Relaxed structures: Pt(001) on KMgF3(110) (cubic perovskite structure)

The metal film is strained to fit the substrate, and the learned potential PET-MAD placed it. DFT then relaxed the substrate's upper half and the film's two nearest planes, with the rest of the film rigid.

The interface (45 F, 15 K, 15 Mg and 56 Pt atoms), relaxed in r2SCAN+rVV10:
131
Lattice="-5.6033 0 0 0 -19.8106 0 0 0 26.926" pbc="T T F"
F -1.379 -17.832 5.5
F -1.379 -13.869 5.5
F -1.379 -9.907 5.5
F -1.379 -5.945 5.5
F -1.379 -1.983 5.5
K -0.12 -15.851 6.448
K -0.12 -11.889 6.448
K -0.12 -7.927 6.448
K -0.12 -3.965 6.448
K -0.12 -0.002 6.448
F -2.992 -15.85 6.668
F -2.992 -11.888 6.668
F -2.992 -7.926 6.668
F -2.992 -3.963 6.668
F -2.992 -0.001 6.668
Mg -2.749 -17.831 6.76
Mg -2.749 -13.869 6.76
Mg -2.749 -9.907 6.76
Mg -2.749 -5.945 6.76
Mg -2.749 -1.982 6.76
F -4.391 -17.831 7.838
F -4.391 -13.868 7.838
F -4.391 -9.906 7.838
F -4.391 -5.944 7.838
F -4.391 -1.982 7.838
F -1.559 -17.83 8.272
F -1.559 -13.868 8.272
F -1.559 -9.906 8.272
F -1.559 -5.944 8.272
F -1.559 -1.981 8.272
Mg 0 -17.83 9.455
K -2.802 -15.848 9.455
F 0 -15.848 9.455
Mg 0 -13.867 9.455
K -2.802 -11.886 9.455
F 0 -11.886 9.455
Mg 0 -9.905 9.455
K -2.802 -7.924 9.455
F 0 -7.924 9.455
Mg 0 -5.943 9.455
K -2.802 -3.962 9.455
F 0 -3.962 9.455
Mg 0 -1.981 9.455
K -2.802 0 9.455
F 0 0 9.455
F -4.042 -17.829 10.652
F -4.069 -13.867 10.691
F -4.044 -9.907 10.655
F -4.055 -5.94 10.672
F -4.06 -1.983 10.68
F -1.216 -17.825 11.058
F -1.238 -13.866 11.06
F -1.217 -9.913 11.061
F -1.224 -5.934 11.064
F -1.228 -1.989 11.063
F -2.671 -19.804 12.213
Mg -2.818 -17.828 12.165
F -2.674 -15.853 12.223
Mg -2.833 -13.869 12.198
F -2.678 -11.885 12.229
Mg -2.82 -9.907 12.168
F -2.672 -7.928 12.212
Mg -2.824 -5.946 12.18
F -2.685 -3.962 12.237
Mg -2.826 -1.976 12.186
K -5.557 -15.824 12.384
K -5.551 -11.914 12.392
K -5.575 -7.92 12.378
K -5.539 -3.955 12.405
K -5.571 -0.009 12.375
F -4.332 -17.831 13.303
F -4.326 -9.9 13.317
F -4.253 -13.882 13.439
F -4.289 -5.975 13.374
F -4.274 -1.941 13.398
Pt -4.072 -18.056 15.497
Pt -4.074 -9.518 15.498
Pt -4.101 -6.766 15.524
Pt -4.112 -1.004 15.54
Pt -1.316 -18.035 15.559
Pt -4.11 -15.261 15.599
Pt -1.322 -15.209 15.578
Pt -1.321 -12.375 15.583
Pt -4.11 -12.329 15.624
Pt -1.315 -9.55 15.559
Pt -1.327 -6.713 15.566
Pt -1.328 -3.888 15.589
Pt -1.332 -1.06 15.57
Pt -4.119 -3.897 15.661
Pt -5.521 -19.448 17.438
Pt -2.75 -19.442 17.441
Pt -5.523 -16.639 17.448
Pt -5.529 -13.795 17.446
Pt -5.521 -8.134 17.437
Pt -2.754 -8.139 17.435
Pt -2.732 -16.638 17.455
Pt -2.721 -13.795 17.457
Pt -5.525 -10.942 17.451
Pt -2.726 -10.944 17.46
Pt -5.533 -5.321 17.453
Pt -2.724 -5.321 17.464
Pt -5.534 -2.457 17.452
Pt -2.724 -2.457 17.462
Pt -4.135 -18.038 19.34
Pt -1.333 -18.038 19.34
Pt -4.135 -15.208 19.34
Pt -1.333 -15.208 19.34
Pt -4.135 -12.378 19.34
Pt -1.333 -12.378 19.34
Pt -4.135 -9.548 19.34
Pt -1.333 -9.548 19.34
Pt -4.135 -6.717 19.34
Pt -1.333 -6.717 19.34
Pt -4.135 -3.887 19.34
Pt -1.333 -3.887 19.34
Pt -4.135 -1.057 19.34
Pt -1.333 -1.057 19.34
Pt -5.536 -19.453 21.303
Pt -2.734 -19.453 21.303
Pt -5.536 -16.623 21.303
Pt -2.734 -16.623 21.303
Pt -5.536 -13.793 21.303
Pt -2.734 -13.793 21.303
Pt -5.536 -10.963 21.303
Pt -2.734 -10.963 21.303
Pt -5.536 -8.133 21.303
Pt -2.734 -8.133 21.303
Pt -5.536 -5.302 21.303
Pt -2.734 -5.302 21.303
Pt -5.536 -2.472 21.303
Pt -2.734 -2.472 21.303

The substrate's slab alone (45 F, 15 K and 15 Mg atoms), relaxed in r2SCAN+rVV10:
75
Lattice="-5.6033 0 0 0 -19.8106 0 0 0 26.926" pbc="T T F"
F -1.379 -17.832 5.5
F -1.379 -13.869 5.5
F -1.379 -9.907 5.5
F -1.379 -5.945 5.5
F -1.379 -1.983 5.5
K -0.12 -15.851 6.448
K -0.12 -11.889 6.448
K -0.12 -7.927 6.448
K -0.12 -3.965 6.448
K -0.12 -0.002 6.448
F -2.992 -15.85 6.668
F -2.992 -11.888 6.668
F -2.992 -7.926 6.668
F -2.992 -3.963 6.668
F -2.992 -0.001 6.668
Mg -2.749 -17.831 6.76
Mg -2.749 -13.869 6.76
Mg -2.749 -9.907 6.76
Mg -2.749 -5.945 6.76
Mg -2.749 -1.982 6.76
F -4.391 -17.831 7.838
F -4.391 -13.868 7.838
F -4.391 -9.906 7.838
F -4.391 -5.944 7.838
F -4.391 -1.982 7.838
F -1.559 -17.83 8.272
F -1.559 -13.868 8.272
F -1.559 -9.906 8.272
F -1.559 -5.944 8.272
F -1.559 -1.981 8.272
Mg 0 -17.83 9.455
K -2.802 -15.848 9.455
F 0 -15.848 9.455
Mg 0 -13.867 9.455
K -2.802 -11.886 9.455
F 0 -11.886 9.455
Mg 0 -9.905 9.455
K -2.802 -7.924 9.455
F 0 -7.924 9.455
Mg 0 -5.943 9.455
K -2.802 -3.962 9.455
F 0 -3.962 9.455
Mg 0 -1.981 9.455
K -2.802 0 9.455
F 0 0 9.455
F -4.046 -17.828 10.638
F -4.041 -13.867 10.634
F -4.045 -9.905 10.638
F -4.043 -5.947 10.632
F -4.043 -1.976 10.632
F -1.213 -17.828 11.072
F -1.21 -13.865 11.073
F -1.212 -9.903 11.072
F -1.212 -5.94 11.075
F -1.212 -1.979 11.075
Mg -2.856 -17.827 12.149
Mg -2.857 -13.865 12.149
Mg -2.854 -9.901 12.149
Mg -2.861 -5.939 12.144
Mg -2.862 -1.978 12.144
F -2.617 -19.808 12.234
F -2.615 -15.846 12.235
F -2.615 -11.883 12.236
F -2.615 -7.92 12.233
F -2.624 -3.958 12.232
K -5.493 -19.805 12.443
K -5.489 -15.846 12.441
K -5.484 -11.883 12.442
K -5.487 -7.923 12.439
K -5.522 -3.957 12.492
F -4.231 -17.828 13.401
F -4.233 -13.866 13.398
F -4.229 -9.899 13.401
F -4.229 -5.933 13.401
F -4.23 -1.982 13.402

The substrate's slab alone (45 F, 15 K and 15 Mg atoms), relaxed in r2SCAN+rVV10:
75
Lattice="-5.6033 0 0 0 -19.8106 0 0 0 26.926" pbc="T T F"
F -1.379 -17.832 5.5
F -1.379 -13.869 5.5
F -1.379 -9.907 5.5
F -1.379 -5.945 5.5
F -1.379 -1.983 5.5
K -0.12 -15.851 6.448
K -0.12 -11.889 6.448
K -0.12 -7.927 6.448
K -0.12 -3.965 6.448
K -0.12 -0.002 6.448
F -2.992 -15.85 6.668
F -2.992 -11.888 6.668
F -2.992 -7.926 6.668
F -2.992 -3.963 6.668
F -2.992 -0.001 6.668
Mg -2.749 -17.831 6.76
Mg -2.749 -13.869 6.76
Mg -2.749 -9.907 6.76
Mg -2.749 -5.945 6.76
Mg -2.749 -1.982 6.76
F -4.391 -17.831 7.838
F -4.391 -13.868 7.838
F -4.391 -9.906 7.838
F -4.391 -5.944 7.838
F -4.391 -1.982 7.838
F -1.559 -17.83 8.272
F -1.559 -13.868 8.272
F -1.559 -9.906 8.272
F -1.559 -5.944 8.272
F -1.559 -1.981 8.272
Mg 0 -17.83 9.455
K -2.802 -15.848 9.455
F 0 -15.848 9.455
Mg 0 -13.867 9.455
K -2.802 -11.886 9.455
F 0 -11.886 9.455
Mg 0 -9.905 9.455
K -2.802 -7.924 9.455
F 0 -7.924 9.455
Mg 0 -5.943 9.455
K -2.802 -3.962 9.455
F 0 -3.962 9.455
Mg 0 -1.981 9.455
K -2.802 0 9.455
F 0 0 9.455
F -4.044 -17.83 10.638
F -4.044 -13.868 10.638
F -4.044 -9.906 10.638
F -4.044 -5.944 10.638
F -4.044 -1.981 10.638
F -1.213 -17.831 11.072
F -1.213 -13.868 11.072
F -1.213 -9.906 11.072
F -1.213 -5.944 11.072
F -1.213 -1.982 11.072
Mg -2.856 -17.831 12.15
F -2.613 -15.85 12.241
Mg -2.856 -13.869 12.15
F -2.613 -11.887 12.241
Mg -2.856 -9.906 12.15
F -2.613 -7.925 12.241
Mg -2.856 -5.944 12.15
F -2.613 -3.963 12.241
Mg -2.856 -1.982 12.15
F -2.613 -0.001 12.241
K -5.484 -15.85 12.459
K -5.484 -11.888 12.459
K -5.484 -7.926 12.459
K -5.484 -3.964 12.459
K -5.484 -0.002 12.459
F -4.225 -17.831 13.409
F -4.225 -13.869 13.409
F -4.225 -9.907 13.409
F -4.225 -5.945 13.409
F -4.225 -1.983 13.409

The strained film alone (56 Pt atoms), relaxed in r2SCAN+rVV10:
56
Lattice="-5.6033 0 0 0 -19.8106 0 0 0 26.926" pbc="T T F"
Pt -4.19 -18.022 15.877
Pt -1.389 -18.022 15.877
Pt -4.19 -15.192 15.877
Pt -1.389 -15.192 15.877
Pt -4.19 -12.361 15.877
Pt -1.389 -12.361 15.877
Pt -4.19 -9.531 15.877
Pt -1.389 -9.531 15.877
Pt -4.19 -6.701 15.877
Pt -1.389 -6.701 15.877
Pt -4.19 -3.871 15.877
Pt -1.389 -3.871 15.877
Pt -4.19 -1.041 15.877
Pt -1.389 -1.041 15.877
Pt -5.59 -19.434 17.741
Pt -2.788 -19.434 17.741
Pt -5.59 -16.604 17.741
Pt -2.788 -16.604 17.741
Pt -5.59 -13.774 17.741
Pt -2.788 -13.774 17.741
Pt -5.59 -10.944 17.741
Pt -2.788 -10.944 17.741
Pt -5.59 -8.114 17.741
Pt -2.788 -8.114 17.741
Pt -5.59 -5.284 17.741
Pt -2.788 -5.284 17.741
Pt -5.59 -2.454 17.741
Pt -2.788 -2.454 17.741
Pt -4.187 -18.016 19.627
Pt -1.385 -18.016 19.627
Pt -4.187 -15.186 19.627
Pt -1.385 -15.186 19.627
Pt -4.187 -12.356 19.627
Pt -1.385 -12.356 19.627
Pt -4.187 -9.526 19.627
Pt -1.385 -9.526 19.627
Pt -4.187 -6.696 19.627
Pt -1.385 -6.696 19.627
Pt -4.187 -3.865 19.627
Pt -1.385 -3.865 19.627
Pt -4.187 -1.035 19.627
Pt -1.385 -1.035 19.627
Pt -5.588 -19.431 21.59
Pt -2.786 -19.431 21.59
Pt -5.588 -16.601 21.59
Pt -2.786 -16.601 21.59
Pt -5.588 -13.771 21.59
Pt -2.786 -13.771 21.59
Pt -5.588 -10.941 21.59
Pt -2.786 -10.941 21.59
Pt -5.588 -8.111 21.59
Pt -2.786 -8.111 21.59
Pt -5.588 -5.281 21.59
Pt -2.786 -5.281 21.59
Pt -5.588 -2.45 21.59
Pt -2.786 -2.45 21.59
